Relaxed structures: I4/mmm In(101) on Im-3m Ir3Ge7(110)

11 cells of In(101) on 2 of Ir3Ge7(110), with [1-2-1] along [001]; the film is strained by +3.8% and −2.2% in the plane and −0.9% along its normal. The learned potential PET-MAD placed the film on the substrate, for up to three pairs of terminations. DFT then relaxed up to 6 Å on each side of the interface, with the rest of the substrate held and the rest of the film rigid, and the same atoms of each slab alone.

The interface (Ge56In55Ir24), relaxed in r2SCAN+rVV10:
135
Lattice="5.008 7.0824 0 -10.0161 7.0824 0 0 0 38.4" pbc="T T F"
Ge -6.131 4.335 6.979
Ge 1.381 4.335 6.979
Ge -6.377 9.805 6.988
Ge 1.135 9.805 6.988
Ge -0.813 2.28 8.447
Ge -4.926 7.09 8.447
Ge 2.586 7.09 8.447
Ge -3.317 9.362 8.447
Ge -1.696 4.811 8.452
Ge -7.606 7.074 8.452
Ge -0.094 7.074 8.452
Ge -4.2 11.893 8.452
Ir 1.677 2.371 8.707
Ir -4.181 4.712 8.707
Ir 3.331 4.712 8.707
Ir -0.827 9.453 8.707
Ge 1.211 4.452 10.026
Ge -6.224 9.709 10.027
Ge 1.288 9.709 10.027
Ge -1.293 11.535 10.026
Ge 0.82 1.162 10.64
Ge -3.327 5.92 10.641
Ge 4.185 5.92 10.641
Ge -1.684 8.244 10.64
Ir -1.69 1.194 10.701
Ir -8.328 5.891 10.708
Ir -0.816 5.891 10.708
Ir -4.194 8.277 10.701
Ge -1.253 3.543 11.535
Ge -6.26 7.085 11.537
Ge 1.252 7.085 11.537
Ge -3.757 10.626 11.535
Ir -3.306 2.338 12.628
Ir -6.71 4.745 12.628
Ir 0.802 4.745 12.628
Ir -5.81 9.42 12.628
Ge 1.666 2.356 12.659
Ge -4.17 4.727 12.659
Ge 3.342 4.727 12.659
Ge -0.838 9.438 12.659
Ge -1.252 0.885 13.179
Ge -8.764 6.197 13.179
Ge -1.252 6.197 13.179
Ge -3.756 7.968 13.179
Ir 0.805 1.143 14.694
Ge -0.003 3.542 14.702
Ge -2.504 3.555 14.695
Ge -5.84 5.904 14.698
Ir -3.309 5.948 14.718
Ge 1.68 5.898 14.707
Ir 4.195 5.938 14.718
Ir -1.699 8.224 14.714
Ge -6.678 8.257 14.695
Ge 0.83 8.252 14.704
Ge -5.018 10.636 14.7
Ge -2.518 10.619 14.704
Ge -1.233 0.871 16.204
Ge -8.793 6.219 16.213
Ge -1.264 6.225 16.246
Ge -3.732 7.963 16.251
Ir -3.281 2.325 16.741
Ge -4.223 4.677 16.746
Ir -5.756 9.395 16.728
Ge -8.285 9.514 16.715
Ir 0.764 4.787 16.753
Ge -0.812 9.5 16.754
Ir -1.75 11.859 16.752
Ge -6.688 11.78 16.857
Ge -1.241 3.548 17.792
Ge -6.289 7.118 17.815
Ge 1.31 7.058 17.877
Ge -3.852 10.679 17.89
Ir -1.587 1.173 18.627
Ir -8.416 5.987 18.647
Ir -0.87 5.948 18.722
Ir -4.157 8.245 18.733
Ge 0.878 1.295 18.777
Ge -3.338 5.889 18.755
Ge -1.684 8.293 18.77
Ge 4.171 5.937 18.943
In -3.778 2.724 19.633
In 1.094 4.188 19.709
In -1.291 11.497 19.671
In -6.456 9.214 20.107
In 0.135 7.325 20.958
In -3.339 9.714 20.954
In -1.86 4.702 21.054
In -4.816 6.656 21.054
In -8.091 6.776 21.219
In -1.28 1.491 21.266
In -6.441 11.905 21.345
In -1.425 9.705 23.335
In -3.793 4.581 23.426
In -7.267 9.113 23.366
In -0.264 3.285 23.538
In 1.782 5.617 23.482
In -1.308 6.598 23.52
In 1.59 8.632 23.49
In -4.551 10.997 23.54
In 4.93 7.014 23.553
In -6.776 5.695 23.679
In -4.252 7.922 23.657
In -2.026 2.79 26.219
In -5.213 4.078 26.219
In 0.705 4.721 26.219
In -2.482 6.009 26.219
In 3.437 6.653 26.219
In -5.669 7.297 26.219
In 0.25 7.941 26.219
In -8.856 8.585 26.219
In -2.937 9.229 26.219
In -6.124 10.516 26.219
In -3.392 12.448 26.219
In -0.765 1.28 28.815
In 1.967 3.212 28.815
In -1.22 4.5 28.815
In -4.407 5.787 28.815
In 1.512 6.431 28.815
In -7.594 7.075 28.815
In -1.675 7.719 28.815
In -4.862 9.007 28.815
In 1.056 9.65 28.815
In -2.13 10.938 28.815
In -5.317 12.226 28.815
In 0.055 3.022 31.492
In -3.132 4.31 31.492
In 2.787 4.954 31.492
In -6.319 5.598 31.492
In -0.4 6.241 31.492
In -9.506 6.885 31.492
In -3.587 7.529 31.492
In 2.332 8.173 31.492
In -6.774 8.817 31.492
In -0.855 9.461 31.492
In -4.042 10.748 31.492

The strained slab of I4/mmm In(101) alone (In55), relaxed in r2SCAN+rVV10:
55
Lattice="5.008 7.0824 0 -10.0161 7.0824 0 0 0 24" pbc="T T F"
In -1.431 1.583 6.757
In 1.304 3.518 6.755
In -1.883 4.804 6.754
In -5.07 6.091 6.753
In 0.849 6.736 6.758
In -8.255 7.382 6.759
In -2.342 8.023 6.755
In -5.527 9.311 6.754
In 0.391 9.954 6.756
In -2.792 11.244 6.756
In -5.974 12.531 6.759
In -0.058 0.086 9.389
In -0.512 3.304 9.386
In -3.7 4.591 9.386
In 2.218 5.237 9.386
In -6.884 5.879 9.387
In -0.972 6.522 9.386
In -4.159 7.811 9.386
In 1.762 8.456 9.389
In -7.341 9.101 9.388
In -1.425 9.741 9.387
In -4.608 11.03 9.388
In 0.823 1.804 12
In -2.364 3.092 12
In -5.551 4.38 12
In 0.368 5.024 12
In -2.819 6.311 12
In 3.1 6.955 12
In -6.006 7.599 12
In -0.087 8.243 12
In -3.274 9.531 12
In -6.461 10.818 12
In -3.729 12.75 12
In -1.102 1.582 14.596
In 1.63 3.514 14.596
In -1.557 4.802 14.596
In -4.744 6.089 14.596
In 1.174 6.733 14.596
In -7.931 7.377 14.596
In -2.012 8.021 14.596
In -5.199 9.309 14.596
In 0.719 9.952 14.596
In -2.468 11.24 14.596
In -5.655 12.528 14.596
In -0.282 3.324 17.273
In -3.469 4.612 17.273
In 2.45 5.256 17.273
In -6.656 5.9 17.273
In -0.737 6.543 17.273
In -9.843 7.187 17.273
In -3.924 7.831 17.273
In 1.994 8.475 17.273
In -7.111 9.119 17.273
In -1.193 9.763 17.273
In -4.38 11.05 17.273

The interface (Ge56In55Ir24), relaxed in r2SCAN+rVV10:
135
Lattice="5.008 7.0824 0 -10.0161 7.0824 0 0 0 38.4" pbc="T T F"
Ge -1.252 3.545 7.108
Ge -3.756 10.628 7.108
Ge -4.311 4.76 7.903
Ge 3.201 4.76 7.903
Ge -8.221 9.366 7.871
Ge -0.709 9.366 7.871
Ir -3.167 2.456 8.03
Ir 0.668 4.623 8.03
Ir -5.671 9.538 8.03
Ir -1.836 11.705 8.03
Ge -8.867 6.427 8.227
Ge -1.355 6.427 8.227
Ge -3.676 7.758 8.26
Ge 3.837 7.758 8.26
Ge -5.862 5.899 9.929
Ge 1.65 5.899 9.929
Ge -6.672 8.267 9.93
Ge 0.84 8.267 9.93
Ge -0.013 3.482 10.027
Ge -2.49 3.593 10.034
Ge -2.517 10.565 10.027
Ge -4.994 10.676 10.034
Ir 0.805 1.139 10.113
Ir -3.318 5.937 10.105
Ir 4.194 5.937 10.105
Ir -1.699 8.221 10.113
Ge -1.224 6.173 11.488
Ge -3.79 7.982 11.491
Ge 3.722 7.982 11.491
Ge -3.728 13.255 11.488
Ir -6.713 4.748 12.095
Ge -4.196 4.721 12.063
Ir 0.8 4.748 12.095
Ge 3.317 4.721 12.063
Ge -8.328 9.442 12.064
Ir -5.809 9.416 12.097
Ge -0.816 9.442 12.064
Ir 1.703 9.416 12.097
Ge -1.252 3.541 13.072
Ge -6.26 7.082 13.072
Ge 1.252 7.082 13.072
Ge -3.756 10.624 13.072
Ir -1.698 1.21 14.066
Ge -3.336 5.901 14.093
Ir -0.807 5.869 14.065
Ge -9.186 8.247 14.089
Ge -1.676 8.248 14.079
Ir -4.204 8.286 14.063
Ir -3.307 12.949 14.078
Ge -5.834 12.99 14.09
Ge -3.743 2.661 14.633
Ge 1.234 4.422 14.632
Ge -6.242 9.734 14.628
Ge -1.265 11.496 14.627
Ir -4.195 4.676 16.123
Ge -7.485 7.083 16.147
Ge -4.992 7.057 16.138
Ge -0.001 7.101 16.127
Ge 2.497 7.076 16.125
Ir -8.319 9.474 16.103
Ir -0.816 9.478 16.091
Ir -6.696 11.763 16.11
Ge -0.865 2.383 16.164
Ge -1.666 4.749 16.185
Ge -3.344 9.422 16.168
Ge -4.148 11.806 16.197
Ge -1.186 11.439 17.747
Ge 1.358 4.354 17.82
Ge -6.316 9.792 17.796
Ge 1.159 9.786 17.797
Ge 0.703 1.116 18.107
Ir -8.136 5.85 18.222
Ge -3.269 5.885 18.218
Ir -0.682 5.896 18.182
Ge -1.746 8.222 18.164
Ir -4.29 8.26 18.178
Ir 3.14 8.322 18.176
Ge -5.788 12.997 18.191
Ge 1.491 6.739 19.224
Ge -6.466 7.485 19.286
In -0.919 3.484 19.508
In -3.974 10.639 19.566
In -8.059 9.5 20.349
In -0.569 9.542 20.28
In 3.065 5.038 20.742
In -3.576 4.713 20.793
In -6.675 5.22 20.864
In -9.425 6.752 20.862
In -4.135 7.767 20.914
In -0.723 6.373 20.977
In 2.404 8.675 21.076
In -2.738 9.906 22.759
In 1.203 2.13 23.293
In 0.218 8.55 23.319
In -5.752 11.02 23.345
In -1.658 3.558 23.37
In 1.112 5.313 23.357
In -2.518 6.753 23.39
In -5.868 8.001 23.35
In -8.154 5.862 23.528
In 3.696 7.206 23.457
In -4.92 4.57 23.577
In -0.203 1.632 26.108
In -3.389 2.919 26.108
In -0.658 4.851 26.108
In -3.845 6.139 26.108
In 2.074 6.783 26.108
In -7.032 7.426 26.108
In -1.113 8.07 26.108
In -4.3 9.358 26.108
In -7.487 10.646 26.108
In -1.568 11.29 26.108
In -4.755 12.577 26.108
In 0.604 3.341 28.705
In -2.583 4.629 28.705
In 3.336 5.273 28.705
In -5.77 5.917 28.705
In 0.149 6.561 28.705
In -8.957 7.204 28.705
In -3.038 7.848 28.705
In 2.881 8.492 28.705
In -6.225 9.136 28.705
In -0.306 9.78 28.705
In -3.493 11.068 28.705
In -1.308 3.152 31.381
In -4.495 4.439 31.381
In 1.424 5.083 31.381
In -7.682 5.727 31.381
In -1.763 6.371 31.381
In 4.155 7.015 31.381
In -4.95 7.659 31.381
In 0.969 8.302 31.381
In -8.137 8.946 31.381
In -2.218 9.59 31.381
In -5.405 10.878 31.381

The interface (Ge56In55Ir24), relaxed in r2SCAN+rVV10:
135
Lattice="5.008 7.0824 0 -10.0161 7.0824 0 0 0 38.4" pbc="T T F"
Ge 0.786 1.124 7.071
Ge -3.304 5.966 7.066
Ge 4.208 5.966 7.066
Ge -1.718 8.207 7.071
Ir -0.914 5.951 7.389
Ir -4.11 8.215 7.387
Ir 3.402 8.215 7.387
Ir -3.418 13.033 7.389
Ge -1.263 3.543 7.93
Ge -6.267 7.082 7.93
Ge 1.245 7.082 7.93
Ge -3.767 10.625 7.93
Ge 1.718 2.435 9.043
Ge -4.228 4.65 9.04
Ge 3.284 4.65 9.04
Ge -0.786 9.517 9.043
Ir -3.275 2.315 9.21
Ir -6.748 4.773 9.208
Ir 0.764 4.773 9.208
Ir -5.779 9.397 9.21
Ge -1.274 6.206 9.725
Ge -3.741 7.951 9.722
Ge 3.771 7.951 9.722
Ge -3.778 13.289 9.725
Ir 0.801 1.136 11.248
Ge 0.002 3.528 11.183
Ge -2.509 3.552 11.188
Ge -5.831 5.902 11.188
Ge 1.681 5.902 11.188
Ir -1.703 8.219 11.248
Ge -6.693 8.261 11.186
Ge 0.819 8.261 11.186
Ge -5.013 10.635 11.188
Ge -2.502 10.611 11.183
Ir -3.309 5.947 11.251
Ir 4.203 5.947 11.251
Ge -1.252 0.885 12.75
Ge -8.764 6.197 12.75
Ge -1.252 6.197 12.75
Ge -3.756 7.968 12.75
Ge 1.667 2.376 13.24
Ge -4.183 4.705 13.25
Ge 3.319 4.707 13.233
Ir 0.783 4.75 13.316
Ir -5.81 9.414 13.295
Ge -0.827 9.449 13.256
Ir 1.707 9.412 13.329
Ir -1.709 11.827 13.316
Ge -1.256 3.539 14.309
Ge -6.268 7.08 14.292
Ge 1.247 7.078 14.303
Ge -3.756 10.619 14.301
Ge 4.168 5.899 15.247
Ge 0.826 1.172 15.256
Ge -3.351 5.905 15.277
Ir -0.822 5.889 15.294
Ir -4.201 8.282 15.259
Ge -1.68 8.272 15.291
Ir 3.308 8.272 15.3
Ir -3.326 12.963 15.276
Ge 1.21 4.436 15.836
Ge -6.252 9.72 15.781
Ge -1.283 11.524 15.844
Ge 1.267 9.726 15.861
Ir -8.318 9.477 17.222
Ir -6.712 11.72 17.192
Ir -4.219 4.691 17.277
Ge -5.031 7.108 17.345
Ge 0.024 7.152 17.338
Ir -0.809 9.489 17.288
Ge -0.758 2.306 17.39
Ge -1.74 4.708 17.365
Ge 2.619 6.992 17.419
Ge -7.626 7.117 17.396
Ge -3.326 9.393 17.425
Ge -4.27 11.845 17.382
Ge -6.277 9.721 18.862
Ge -6.105 4.346 19.03
Ge 1.69 4.263 19.121
Ge -3.962 2.921 19.154
In -3.563 6.275 19.603
In -0.521 5.664 19.711
In 3.217 8.212 19.895
In -1.465 8.495 19.867
In -3.356 12.894 19.888
In 1.124 1.693 20.101
In -3.951 9.98 20.589
In -6.264 12.213 20.784
In -5.986 7.541 20.952
In -2.038 3.867 21.399
In -5.034 4.264 21.722
In 1.164 7.059 21.727
In -1.93 9.002 23.003
In -2.527 12.295 23.026
In 1.968 4.479 23.331
In -0.443 2.385 23.372
In -4.144 6.75 23.423
In -7.497 8.363 23.384
In -4.94 10.234 23.377
In -5.319 13.535 23.389
In -1.026 5.875 23.481
In 1.19 9.327 23.567
In -2.169 2.114 26.004
In 0.563 4.046 26.004
In -2.624 5.334 26.004
In 3.294 5.978 26.004
In -5.811 6.621 26.004
In 0.107 7.265 26.004
In -8.998 7.909 26.004
In -3.08 8.553 26.004
In -6.267 9.841 26.004
In -0.348 10.485 26.004
In -3.535 11.772 26.004
In -1.362 3.824 28.6
In -4.549 5.112 28.6
In 1.369 5.755 28.6
In -7.736 6.399 28.6
In -1.818 7.043 28.6
In 4.101 7.687 28.6
In -5.005 8.331 28.6
In 0.914 8.975 28.6
In -8.192 9.619 28.6
In -2.273 10.262 28.6
In -5.46 11.55 28.6
In -0.087 2.346 31.277
In -3.274 3.634 31.277
In 2.644 4.278 31.277
In -6.461 4.922 31.277
In -0.543 5.566 31.277
In -3.73 6.854 31.277
In 2.189 7.497 31.277
In -6.917 8.141 31.277
In -0.998 8.785 31.277
In -4.185 10.073 31.277
In -4.64 13.292 31.277
